Relaxed point defects in ZnHgSbI (Pmma)

Each is one defect in a periodic cell, named by the atoms that it adds and removes. Nearby atoms may have rearranged, and its site needn't be the most stable one. Unless it was free, the lattice is the bulk crystal's, which may come from another functional.

One interstitial H atom (HHg12I12Sb12Zn12, charge +1), relaxed in r2SCAN+rVV10:
49
Lattice="0 0 10.2219 11.4113 0 0 0 13.8488 0" pbc="T T T"
Hg 0.038 2.225 0.029
Hg 5.693 2.292 0
Hg 5.723 11.5 0.027
Hg 0.094 11.458 0.054
I 2.846 4.565 0.701
I 2.867 9.201 0.754
I 2.856 13.809 0.758
Sb 11.234 2.243 2.699
Sb 5.861 2.28 2.692
Hg 8.545 2.274 2.747
Sb 5.884 6.907 2.663
Sb 11.248 6.877 2.672
Sb 5.879 11.512 2.721
Sb 11.252 11.472 2.735
Zn 0.999 4.565 2.811
Zn 4.712 4.605 2.813
Hg 8.566 6.906 2.761
Hg 8.565 11.497 2.784
Zn 1.028 9.167 2.895
Zn 4.699 9.202 2.863
Zn 1 13.78 2.876
Zn 4.698 13.816 2.868
I 2.863 4.629 4.783
I 2.847 0.009 4.865
I 2.881 9.22 4.856
I 8.569 4.577 5.291
I 8.627 9.214 5.337
I 8.597 13.842 5.337
H 11.213 1.112 6.899
Zn 10.307 4.77 7.242
Hg 3.045 2.336 7.251
Zn 6.775 4.636 7.325
Hg 2.928 6.895 7.34
Zn 6.804 9.207 7.312
Zn 10.447 9.204 7.304
Hg 2.977 11.566 7.342
Zn 6.744 13.815 7.323
Zn 10.233 13.485 7.353
Sb 5.688 2.301 7.521
Sb 0.252 6.935 7.522
Sb 5.602 6.923 7.499
Sb 0.385 2.625 7.603
Sb 0.308 11.443 7.588
Sb 5.638 11.509 7.551
I 8.628 4.607 9.418
I 8.627 9.24 9.419
I 8.666 0.061 9.451
Hg 0.058 6.923 10.211
Hg 5.722 6.923 10.194

One interstitial H atom (HHg12I12Sb12Zn12, charge -1), loosely relaxed in r2SCAN+rVV10:
49
Lattice="0 0 10.2219 11.4113 0 0 0 13.8488 0" pbc="T T T"
Hg 5.662 2.078 0.028
Hg 5.666 11.767 0.029
I 2.681 -0.001 0.403
I 2.879 4.639 0.756
I 2.88 9.228 0.752
Zn 1.002 0.006 2.533
Sb 11.207 2.324 2.619
Sb 11.209 11.536 2.62
Sb 5.828 2.261 2.688
Hg 8.518 2.334 2.744
Sb 5.888 6.939 2.691
Sb 11.259 6.934 2.677
Hg 8.52 11.527 2.747
Sb 5.832 11.617 2.691
Zn 0.994 4.603 2.849
Hg 8.572 6.932 2.815
Zn 1.003 9.263 2.85
Zn 4.743 4.609 2.86
Zn 4.743 9.272 2.855
Zn 5.071 0.018 3.725
I 2.588 -0.001 4.696
I 2.866 4.621 4.815
I 2.871 9.226 4.817
H 5.625 13.839 5.214
I 8.781 0.001 5.421
I 8.504 4.613 5.361
I 8.51 9.239 5.367
Zn 6.422 13.829 6.618
Zn 10.404 4.594 7.291
Zn 10.412 9.247 7.297
Hg 2.903 2.296 7.396
Zn 6.671 4.576 7.377
Hg 2.836 6.918 7.381
Zn 6.67 9.231 7.371
Hg 2.907 11.538 7.398
Sb 0.209 2.318 7.462
Sb 0.148 6.918 7.499
Sb 5.52 6.904 7.521
Sb 0.212 11.527 7.463
Sb 5.589 2.236 7.584
Sb 5.595 11.577 7.586
Zn 10.423 13.846 7.562
I 8.552 4.625 9.435
I 8.552 9.216 9.433
I 8.736 13.846 9.688
Hg 11.403 2.428 10.151
Hg 5.7 6.925 10.217
Hg 11.4 6.924 10.199
Hg 11.41 11.426 10.153

One interstitial H atom (HHg12I12Sb12Zn12, atomic moments summing to 0.5 μB), relaxed in r2SCAN+rVV10:
49
Lattice="0 0 10.2219 11.4113 0 0 0 13.8488 0" pbc="T T T"
Hg 5.817 2.284 0.014
Hg 0.068 11.506 0.024
I 2.885 4.574 0.706
I 2.868 9.196 0.742
I 2.882 13.816 0.798
Sb 11.268 6.876 2.638
Sb 11.255 2.232 2.67
Sb 5.891 2.29 2.713
Sb 5.899 6.892 2.664
Sb 5.892 11.504 2.681
Sb 11.269 11.49 2.714
Hg 8.574 2.287 2.814
Zn 0.999 4.553 2.809
Zn 4.704 4.595 2.813
Hg 8.584 6.904 2.751
Zn 4.725 9.198 2.834
Hg 8.579 11.453 2.756
Zn 1.021 9.178 2.869
Zn 1.045 13.791 2.931
Zn 4.734 13.82 2.918
I 2.855 4.637 4.774
I 2.893 9.194 4.817
I 2.89 0.067 4.901
I 8.375 13.713 5.214
I 8.657 4.61 5.345
I 8.586 9.192 5.35
H 10.967 1.072 6.882
Zn 10.187 13.512 7.166
Zn 6.743 9.2 7.32
Zn 10.421 9.205 7.323
Hg 2.891 11.511 7.325
Zn 6.727 13.78 7.339
Zn 6.869 4.623 7.361
Zn 10.407 4.733 7.352
Hg 2.924 6.859 7.352
Sb 5.756 2.31 7.537
Hg 3.122 2.7 7.533
Sb 5.604 6.878 7.492
Sb 0.246 6.963 7.473
Sb 5.558 11.493 7.527
Sb 0.454 2.624 7.574
Sb 0.226 11.447 7.559
I 8.578 9.219 9.436
I 8.646 13.811 9.412
I 8.661 4.678 9.509
Hg 0.024 2.202 10.197
Hg 0.072 6.946 10.168
Hg 5.735 6.9 10.19
Hg 5.68 11.492 10.218
